Relaxed structures from a DFT study of an ordered monolayer of the thiol C11H24OS (R-SH → RS* + H*, R = 11-hydroxyundecyl, H* on a surface anion) on bare monoclinic WO3(001)

They can include metastable forms, forms that only their symmetry keeps from distorting, and reference structures, such as a clean host or a free molecule. Many lattices were held, and may come from another functional. Learned potentials proposed many of the starting structures, and made any amorphous part.

A slab (22 C, 48 H, 50 O, 2 S and 16 W atoms), relaxed in rev-vdW-DF2 with the first 32 atoms held:
138
Lattice="5.1873 5.2081 0 -5.2289 5.2081 0 0 0 54" pbc="T T F"
O -1.098 1.441 1.007
O -0.805 6.32 1
O -2.29 4.812 2.746
O 2.88 4.854 2.699
W -1.08 6.256 2.661
W 4.048 6.331 2.661
O -4.856 5.127 2.781
O -2.564 7.489 2.782
O 0.109 2.528 3.24
O 0.368 5.108 3.168
O 2.628 7.508 3.171
O 0.051 7.768 3.194
W 1.564 3.659 3.407
W -3.744 3.763 3.408
O 4.067 5.947 4.964
O -1.424 6.228 4.975
O 1.916 3.687 5.095
O -3.694 4.072 5.104
W -1.072 1.102 6.664
O 0.459 2.131 6.727
O -2.209 2.538 6.728
O 0.05 4.708 6.725
W -1.014 6.202 6.665
O 0.395 7.387 6.666
O 2.626 5.152 7.223
O -2.19 7.699 7.233
O -0.018 9.959 7.222
W 1.601 3.622 7.293
W -3.709 3.694 7.293
O -2.533 5.107 7.284
O -0.984 1.367 8.868
O -0.675 6.237 8.857
O 1.201 3.581 9.013
O 1.509 8.454 9
O -2.035 4.607 10.642
O 3.125 4.646 10.554
O -4.628 5.123 10.649
W 4.226 6.148 10.588
W -1.029 6.187 10.592
O -2.561 7.256 10.647
O 0.55 5.154 11.111
O 2.677 7.221 11.119
O 0.021 7.744 11.121
O 0.084 2.485 11.209
W 1.58 3.595 11.169
W 1.603 8.749 11.17
O 4.227 5.753 12.768
O -1.318 6.11 12.779
O 1.993 3.597 12.889
O -3.518 3.875 12.904
W -0.956 6.123 14.51
W 4.339 6.052 14.508
O 0.673 1.928 14.584
O -1.933 2.424 14.619
O 0.126 4.567 14.643
O 0.602 7.165 14.556
O -1.97 7.656 15.02
O 0.113 9.749 15.04
W -3.466 3.457 15.108
W 1.689 3.529 15.097
O -2.432 5.048 15.113
O 2.75 5.093 15.083
O 1.367 3.431 16.807
O 1.748 8.334 16.812
S -0.616 1.291 17.34
H -1.023 2.578 17.278
S -0.545 6.266 17.344
H 0.087 5.063 17.438
H -2.751 5.275 17.441
H 2.42 5.422 17.416
C -2.099 5.761 18.177
C 3.079 5.843 18.184
H -2.581 6.706 18.48
H 2.568 6.706 18.634
H -1.211 9.182 18.759
H -1.184 4.004 19.037
H 1.566 3.742 19.125
H -3.683 3.761 19.162
C 3.444 4.797 19.229
C -1.828 4.843 19.366
C 2.185 4.236 19.895
C -3.113 4.263 19.965
H 4.11 5.247 19.99
H -1.249 5.382 20.14
H -3.756 5.08 20.339
H 1.576 5.071 20.294
H 0.708 2.041 20.719
H -2.098 2.513 20.745
H -2.051 7.673 20.652
H 0.635 7.212 20.75
C 2.478 3.243 21.018
C -2.832 3.268 21.093
C 1.213 2.571 21.552
C 1.1 7.76 21.595
H 3.005 3.757 21.846
H 0.497 3.345 21.892
H -2.342 3.791 21.939
H 0.351 8.508 21.917
H -0.202 0.29 22.318
H -0.306 5.478 22.396
H -2.98 6.066 22.374
H 2.145 6.057 22.435
C 1.483 1.592 22.693
C 1.377 6.792 22.746
C 0.236 0.851 23.168
C 0.134 6.05 23.237
H -0.536 1.584 23.473
H 1.932 2.139 23.547
H -0.64 6.783 23.538
H 1.823 7.352 23.592
H -1.245 3.77 24.039
H -3.938 4.376 24.032
H -1.177 8.938 23.996
H 1.198 4.374 24.093
C -4.718 5.103 24.329
C 0.42 5.1 24.4
C -0.776 9.572 24.812
C -0.811 4.333 24.889
H 3.664 5.099 25.043
H -1.594 5.045 25.214
H -4.297 5.675 25.179
H 0.862 5.664 25.244
H 3.196 7.114 25.51
H 0.381 2.732 25.721
H 0.107 7.837 25.786
C -0.478 3.36 26.02
H -2.422 7.671 25.971
C -0.517 8.711 26.049
C -1.614 2.428 26.413
C -1.791 8.211 26.705
H -2.462 3.01 26.834
H 0.052 9.296 26.795
H -0.166 3.928 26.917
O 2.718 4.151 27.211
O -1.109 1.493 27.368
H 3.506 5.902 27.393
H -1.558 7.519 27.536
H 1.873 3.85 27.594

A slab (22 C, 48 H, 50 O, 2 S and 16 W atoms), relaxed in rev-vdW-DF2 with the first 32 atoms held:
138
Lattice="5.1873 5.2081 0 -5.2289 5.2081 0 0 0 54" pbc="T T F"
O -1.098 1.441 1.007
O -0.805 6.32 1
O -2.29 4.812 2.746
O 2.88 4.854 2.699
W -1.08 6.256 2.661
W 4.048 6.331 2.661
O -4.856 5.127 2.781
O -2.564 7.489 2.782
O 0.109 2.528 3.24
O 0.368 5.108 3.168
O 2.628 7.508 3.171
O 0.051 7.768 3.194
W 1.564 3.659 3.407
W -3.744 3.763 3.408
O 4.067 5.947 4.964
O -1.424 6.228 4.975
O 1.916 3.687 5.095
O -3.694 4.072 5.104
W -1.072 1.102 6.664
O 0.459 2.131 6.727
O -2.209 2.538 6.728
O 0.05 4.708 6.725
W -1.014 6.202 6.665
O 0.395 7.387 6.666
O 2.626 5.152 7.223
O -2.19 7.699 7.233
O -0.018 9.959 7.222
W 1.601 3.622 7.293
W -3.709 3.694 7.293
O -2.533 5.107 7.284
O -0.984 1.367 8.868
O -0.675 6.237 8.857
O 1.189 3.588 9.01
O 1.514 8.451 8.999
O 3.116 4.648 10.545
O -2.037 4.609 10.642
O -4.629 5.117 10.638
W 4.231 6.14 10.587
W -1.043 6.199 10.59
O -2.569 7.263 10.618
O 0.536 5.154 11.129
O 2.679 7.218 11.125
O 0.021 7.745 11.117
O 0.081 2.48 11.209
W 1.567 3.603 11.161
W 1.61 8.742 11.167
O 4.235 5.727 12.762
O -1.362 6.155 12.771
O 2.002 3.582 12.876
O -3.514 3.881 12.899
W 4.34 6.005 14.507
W -0.979 6.179 14.499
O 0.595 7.182 14.514
O 0.661 1.923 14.565
O -1.923 2.412 14.607
O 0.107 4.589 14.574
O 2.738 5.082 15.048
O -2 7.665 15.045
O 0.124 9.735 15.045
W -3.427 3.445 15.085
W 1.615 3.541 15.063
O -2.427 5.043 15.108
O 1.276 3.485 16.773
O 1.763 8.288 16.79
S -0.685 1.256 17.313
S -0.48 6.242 17.301
H -1.853 1.962 17.382
H 3.234 4.416 17.36
H 0.125 5.02 17.37
H -2.627 5.156 17.381
C 3.883 4.926 18.08
C -2.057 5.765 18.092
H -2.601 6.712 18.237
H -0.448 9.512 18.227
H 1.87 3.449 19.138
H -3.604 3.789 19.125
H -1.156 4.173 19.247
H 2.327 5.899 19.225
C -1.86 5.013 19.404
C 3.141 5.166 19.393
C 2.542 3.857 19.915
C -3.196 4.457 19.905
H -3.919 5.288 20.023
H 3.822 5.612 20.142
H -1.877 8.323 20.053
H -1.401 5.675 20.163
H 0.393 2.371 20.809
H 0.445 7.556 20.809
H -2.322 2.897 21.127
H 0.991 4.783 21.115
C -3.096 3.685 21.218
C 1.76 3.992 21.222
C 1.089 2.675 21.617
C 0.758 8.257 21.61
H -0.021 9.044 21.65
H 1.86 1.881 21.669
H 2.436 4.324 22.035
H -2.755 4.361 22.027
H -0.896 6.225 22.542
H -1.036 1.094 22.551
C 0.341 2.724 22.949
H -0.441 3.508 22.905
H 1.548 6.715 22.912
C 0.788 7.52 22.947
H 0.483 0.599 23.317
C -0.298 1.386 23.325
C -0.567 6.929 23.333
H -1.326 7.736 23.357
H 1.119 8.221 23.739
H 1.041 3.026 23.752
H -2.279 4.966 24.231
H 2.856 4.938 24.427
H 0.176 5.38 24.643
C -0.97 1.403 24.699
H -1.78 2.16 24.701
C -0.567 6.202 24.678
C -1.943 5.644 25.041
H 4.448 4.491 25.053
C 3.651 5.257 25.126
H -2.672 6.475 25.078
H -0.228 1.736 25.449
H -0.227 6.896 25.473
H -3.724 3.731 25.82
O 1.614 3.314 26.295
H -1.278 4.03 26.333
H 0.837 3.902 26.362
C -1.98 4.888 26.37
C 3.107 5.269 26.555
H 2.247 5.966 26.624
C -3.376 4.354 26.671
H -4.08 5.195 26.777
H -1.711 8.395 26.995
C 2.68 3.899 27.071
H -1.656 5.543 27.199
H 3.883 5.657 27.243
H -2.839 2.878 27.863
O -3.471 3.62 27.899
H 2.388 3.96 28.136

A slab (22 C, 48 H, 50 O, 2 S and 16 W atoms), relaxed in rev-vdW-DF2 with the first 32 atoms held:
138
Lattice="5.1873 5.2081 0 -5.2289 5.2081 0 0 0 54" pbc="T T F"
O -1.098 1.441 1.007
O -0.805 6.32 1
O -2.29 4.812 2.746
O 2.88 4.854 2.699
W -1.08 6.256 2.661
W 4.048 6.331 2.661
O -4.856 5.127 2.781
O -2.564 7.489 2.782
O 0.109 2.528 3.24
O 0.368 5.108 3.168
O 2.628 7.508 3.171
O 0.051 7.768 3.194
W 1.564 3.659 3.407
W -3.744 3.763 3.408
O 4.067 5.947 4.964
O -1.424 6.228 4.975
O 1.916 3.687 5.095
O -3.694 4.072 5.104
W -1.072 1.102 6.664
O 0.459 2.131 6.727
O -2.209 2.538 6.728
O 0.05 4.708 6.725
W -1.014 6.202 6.665
O 0.395 7.387 6.666
O 2.626 5.152 7.223
O -2.19 7.699 7.233
O -0.018 9.959 7.222
W 1.601 3.622 7.293
W -3.709 3.694 7.293
O -2.533 5.107 7.284
O -0.984 1.367 8.868
O -0.675 6.237 8.857
O 1.203 3.577 9.013
O 1.492 8.479 9.005
O 3.125 4.639 10.557
W -1.017 6.177 10.596
W 4.184 6.168 10.592
O -2.041 4.609 10.651
O -4.647 5.139 10.718
O -2.562 7.245 10.653
O 0.556 5.149 11.109
O 2.647 7.226 11.061
O 0.011 7.747 11.127
O 0.069 2.494 11.205
W 1.582 3.574 11.17
W 1.577 8.777 11.179
O 4.114 5.845 12.775
O -1.301 6.106 12.788
O 1.99 3.566 12.892
O -3.483 3.822 12.922
W -0.936 6.075 14.519
W 4.258 6.061 14.522
O 0.64 1.896 14.597
O 0.112 4.524 14.63
O 0.607 7.142 14.6
O -1.961 2.426 14.802
O 0.065 9.735 14.926
O -1.967 7.625 15.05
W 1.686 3.454 15.102
O -2.462 5.053 15.116
O 2.708 5.063 15.077
W 1.661 8.694 15.148
O 1.358 3.385 16.811
O 1.539 8.501 16.872
S -0.476 6.101 17.305
S -0.583 1.067 17.37
H -0.139 4.783 17.356
H 2.444 5.228 17.425
H -0.047 10.252 17.415
H -2.873 5.845 17.479
C 3.031 5.79 18.159
C -2.063 5.966 18.211
H 2.508 6.739 18.352
H -2.015 3.867 18.62
H -2.199 6.939 18.712
H 1.392 3.881 19.174
H 3.88 4.105 19.217
C -2.026 4.806 19.201
C 3.227 4.975 19.433
H -4.125 5.173 19.649
H -1.088 4.833 19.782
H 1.264 7.984 19.923
C 1.881 4.477 19.964
C -3.221 4.8 20.164
H 1.224 5.346 20.154
H 3.75 5.581 20.197
C 1.683 8.614 20.732
H 0.26 2.4 20.812
H -2.552 2.927 21.034
H -3.027 5.513 20.989
H 2.712 2.814 21.081
C 1.982 3.634 21.234
C 0.63 3.041 21.637
H -0.258 6.732 21.551
H -0.108 3.86 21.744
H -0.176 9.207 21.679
C 0.728 8.619 21.927
H 2.381 4.249 22.064
C 0.31 7.217 22.372
H 4.171 6.162 22.489
H 1.213 6.593 22.527
H 1.211 9.148 22.772
H 1.427 1.434 22.853
C 0.668 2.238 22.934
H -1.589 5.366 23.191
C -0.682 1.624 23.305
H -1.442 2.427 23.374
H -1.413 7.862 23.519
C -0.538 7.196 23.645
H 1.009 2.894 23.76
C -1.009 5.796 24.034
H 2.832 4.77 24.246
H -0.127 5.14 24.169
H -5.131 5.24 24.544
H 0.053 7.629 24.478
C -0.649 0.846 24.62
H -2.95 3.954 24.802
C 3.185 5.474 25.025
H 2.438 6.287 25.07
H -2.735 6.417 25.19
C -1.857 5.754 25.307
H -0.289 1.515 25.428
C -2.326 4.335 25.637
H -1.453 3.661 25.712
H 1.419 3.579 26.12
H -1.26 6.14 26.151
H -1.32 9.094 26.323
C 3.227 4.757 26.374
H 0.947 7.911 26.383
C -3.13 4.247 26.927
C 1.867 4.267 26.859
H -3.947 4.995 26.925
O 0.916 5.329 27.019
H 3.653 5.436 27.139
O 1.515 8.136 27.147
H 1.344 6.066 27.505
H 1.984 3.706 27.807
H -2.489 4.451 27.798

A slab (11 C, 24 H, 49 O, 1 S and 16 W atoms), relaxed in rev-vdW-DF2 with the first 32 atoms held:
101
Lattice="5.1873 5.2081 0 -5.2289 5.2081 0 0 0 54" pbc="T T F"
O -1.098 1.441 1.007
O -0.805 6.32 1
O -2.29 4.812 2.746
O 2.88 4.854 2.699
W -1.08 6.256 2.661
W 4.048 6.331 2.661
O -4.856 5.127 2.781
O -2.564 7.489 2.782
O 0.109 2.528 3.24
O 0.368 5.108 3.168
O 2.628 7.508 3.171
O 0.051 7.768 3.194
W 1.564 3.659 3.407
W -3.744 3.763 3.408
O 4.067 5.947 4.964
O -1.424 6.228 4.975
O 1.916 3.687 5.095
O -3.694 4.072 5.104
W -1.072 1.102 6.664
O 0.459 2.131 6.727
O -2.209 2.538 6.728
O 0.05 4.708 6.725
W -1.014 6.202 6.665
O 0.395 7.387 6.666
O 2.626 5.152 7.223
O -2.19 7.699 7.233
O -0.018 9.959 7.222
W 1.601 3.622 7.293
W -3.709 3.694 7.293
O -2.533 5.107 7.284
O -0.984 1.367 8.868
O -0.675 6.237 8.857
O 1.198 3.595 9.012
O 1.504 8.457 9.002
O -2.048 4.614 10.636
O 3.112 4.66 10.577
W -1.048 6.193 10.581
W 4.226 6.159 10.594
O -2.566 7.272 10.623
O -4.638 5.121 10.651
O 0.527 5.157 11.14
O 2.674 7.231 11.127
O 0.015 7.74 11.134
O 0.079 2.489 11.2
W 1.573 3.61 11.182
W 1.591 8.75 11.182
O 4.243 5.775 12.784
O -1.411 6.132 12.752
O 1.976 3.566 12.901
O -3.522 3.893 12.913
W -1 6.146 14.452
W 4.298 6.056 14.536
O 0.622 1.966 14.646
O -1.984 2.417 14.618
O 0.104 4.616 14.647
O 0.529 7.197 14.575
W -3.477 3.483 15.149
W 1.635 3.533 15.149
O 2.738 5.062 15.051
O -2.013 7.613 15.108
O 0.124 9.786 15.068
O -2.389 5.043 15.214
O 1.69 8.296 16.826
O 1.316 3.495 16.852
H -1.082 8.762 17.168
S -1.035 1.294 17.305
H -0.085 2.267 17.411
H -4.391 5.039 17.845
H -1.554 6.447 18.002
C -1.056 9.133 18.206
C 5.018 5.193 18.255
H 3.129 4.171 18.471
H 0.479 7.742 18.831
H -2.074 4.052 18.924
C -1.45 6.776 19.057
C -0.551 8.014 19.118
H -0.078 0.37 19.284
H -2.468 7.047 19.398
H 0.06 5.29 19.503
H 2.706 6.898 19.843
C -0.923 5.612 19.898
C -1.867 4.41 19.951
H -0.503 8.377 20.162
H -0.354 2.916 20.378
H -2.844 4.735 20.362
H 2.447 4.529 20.611
C -1.326 3.25 20.792
H -0.735 5.972 20.929
C 2.903 7.267 20.867
H 1.924 7.606 21.258
H 4.443 5.844 21.417
C 2.518 4.877 21.658
C 3.416 6.113 21.733
H -1.099 3.607 21.815
H 1.489 5.133 21.967
O 2.167 2.585 22.255
H -1.163 8.695 22.254
C 3.013 3.723 22.51
H 3.507 6.453 22.783
H -2.723 7.032 22.761
H 2.982 3.996 23.583

A slab (11 C, 24 H, 49 O, 1 S and 16 W atoms), relaxed in rev-vdW-DF2 with the first 32 atoms held:
101
Lattice="5.1873 5.2081 0 -5.2289 5.2081 0 0 0 54" pbc="T T F"
O -1.098 1.441 1.007
O -0.805 6.32 1
O -2.29 4.812 2.746
O 2.88 4.854 2.699
W -1.08 6.256 2.661
W 4.048 6.331 2.661
O -4.856 5.127 2.781
O -2.564 7.489 2.782
O 0.109 2.528 3.24
O 0.368 5.108 3.168
O 2.628 7.508 3.171
O 0.051 7.768 3.194
W 1.564 3.659 3.407
W -3.744 3.763 3.408
O 4.067 5.947 4.964
O -1.424 6.228 4.975
O 1.916 3.687 5.095
O -3.694 4.072 5.104
W -1.072 1.102 6.664
O 0.459 2.131 6.727
O -2.209 2.538 6.728
O 0.05 4.708 6.725
W -1.014 6.202 6.665
O 0.395 7.387 6.666
O 2.626 5.152 7.223
O -2.19 7.699 7.233
O -0.018 9.959 7.222
W 1.601 3.622 7.293
W -3.709 3.694 7.293
O -2.533 5.107 7.284
O -0.984 1.367 8.868
O -0.675 6.237 8.857
O 1.209 3.591 9.015
O 1.496 8.451 9.001
W -0.952 0.96 10.594
O -2.05 4.604 10.615
O 3.122 4.664 10.585
O -4.637 5.119 10.647
W -1.044 6.17 10.581
O -2.555 7.268 10.643
O 0.534 5.151 11.133
O 2.679 7.233 11.129
O 0.091 2.49 11.201
W 1.594 3.607 11.189
O 0.016 7.728 11.151
W 1.581 8.742 11.18
O 4.252 5.795 12.793
O -1.415 6.066 12.754
O 1.986 3.582 12.911
O -3.525 3.904 12.907
W -0.947 0.969 14.523
W -1.061 6.17 14.463
O 0.148 2.475 14.578
O 2.691 7.257 14.596
O 0.03 7.685 14.594
O 0.486 5.115 14.697
O 3.139 4.704 15.133
O -4.7 5.098 15.095
O -2.493 7.229 15.13
W 1.593 8.754 15.145
W 1.627 3.606 15.182
O -2.041 4.665 15.165
O 1.484 8.352 16.821
O 1.291 3.622 16.874
S -1.131 1.561 17.305
H -3.467 5.919 17.34
H 2.849 6.175 17.467
H -0.307 9.771 17.835
H -1.288 5.03 18.189
C -0.151 0.355 18.282
C -3.914 5.977 18.347
H 1.395 1.823 18.664
H -3.377 4.024 19.106
H 0.998 4.329 19.119
C -1.621 5.266 19.219
C -3.135 5.082 19.314
H 4.588 5.555 19.288
H -1.361 6.328 19.4
H -1.119 3.317 19.99
H 3.219 3.528 19.98
C 0.651 4.538 20.148
C -0.866 4.375 20.206
H -3.467 5.286 20.35
H 0.913 5.596 20.352
H 0.239 7.992 20.757
H 1.102 2.58 20.951
C 2.914 3.761 21.02
C 1.396 3.634 21.131
H -1.225 4.572 21.235
H 3.201 4.816 21.203
H 2.37 7.386 21.549
H -1.834 7.017 21.823
C -0.025 8.213 21.811
C -1.538 8.072 21.984
H 0.28 9.258 21.999
H 1.078 3.863 22.166
O 2.2 7.421 22.51
H 0.463 6.242 22.572
C 0.783 7.293 22.716
H -1.82 8.318 23.024
H 0.619 7.545 23.776

A slab (11 C, 24 H, 49 O, 1 S and 16 W atoms), relaxed in rev-vdW-DF2 with the first 32 atoms held:
101
Lattice="5.1873 5.2081 0 -5.2289 5.2081 0 0 0 54" pbc="T T F"
O -1.098 1.441 1.007
O -0.805 6.32 1
O -2.29 4.812 2.746
O 2.88 4.854 2.699
W -1.08 6.256 2.661
W 4.048 6.331 2.661
O -4.856 5.127 2.781
O -2.564 7.489 2.782
O 0.109 2.528 3.24
O 0.368 5.108 3.168
O 2.628 7.508 3.171
O 0.051 7.768 3.194
W 1.564 3.659 3.407
W -3.744 3.763 3.408
O 4.067 5.947 4.964
O -1.424 6.228 4.975
O 1.916 3.687 5.095
O -3.694 4.072 5.104
W -1.072 1.102 6.664
O 0.459 2.131 6.727
O -2.209 2.538 6.728
O 0.05 4.708 6.725
W -1.014 6.202 6.665
O 0.395 7.387 6.666
O 2.626 5.152 7.223
O -2.19 7.699 7.233
O -0.018 9.959 7.222
W 1.601 3.622 7.293
W -3.709 3.694 7.293
O -2.533 5.107 7.284
O -0.984 1.367 8.868
O -0.675 6.237 8.857
O 1.207 3.582 9.014
O 1.514 8.438 8.997
O -2.032 4.6 10.625
O 3.124 4.65 10.571
O -4.619 5.106 10.608
W 4.251 6.137 10.577
W -1.028 6.177 10.595
O -2.549 7.261 10.656
O 0.543 5.143 11.13
O 2.7 7.217 11.147
O 0.035 7.729 11.138
O 0.097 2.469 11.21
W 1.589 3.593 11.193
W 1.616 8.73 11.17
O 4.306 5.697 12.74
O -1.366 6.088 12.79
O 1.98 3.586 12.915
O -3.514 3.908 12.894
W 4.264 6.095 14.444
W -1.062 6.206 14.534
O 0.509 5.101 14.642
O 2.73 7.207 14.553
O 0.061 7.704 14.553
O 0.112 2.426 14.656
O -2.038 4.636 15.103
O -4.699 5.074 15.113
O -2.534 7.26 15.073
W 1.638 8.712 15.106
W 1.585 3.633 15.18
O 3.146 4.725 15.189
O 1.587 8.297 16.782
O 1.242 3.672 16.874
H -3.548 6.17 17.108
S -0.635 6.425 17.299
H 0.433 5.595 17.429
H -1.895 4.381 17.702
H -0.674 1.276 17.984
C -1.856 5.371 18.175
C -3.199 6.093 18.151
H -3.054 7.132 18.5
H 0.659 9.642 18.591
C -0.326 1.097 19.023
C -4.294 5.435 18.992
H 2.181 6.99 18.996
H -1.477 5.26 19.204
H -0.065 2.091 19.433
H 3.365 4.771 19.367
C 3.713 5.711 19.839
H -3.932 5.283 20.027
C 2.536 6.676 19.996
H -0.144 7.402 19.957
H 0.994 5.181 20.298
H -2.291 2.394 20.489
H -2.508 7.609 20.667
H 4.09 5.427 20.842
C 1.364 6.1 20.795
C 0.209 7.09 20.959
H -1.248 5.541 21.374
H 0.581 8.015 21.443
C -2.195 7.46 21.716
H 1.715 5.77 21.791
C -0.973 6.541 21.764
H -1.937 8.46 22.106
H -3.622 5.892 22.151
O 0.728 2.589 22.266
C -3.381 6.919 22.493
H -0.05 2.23 22.73
H -0.66 6.374 22.812
H -3.142 6.866 23.574
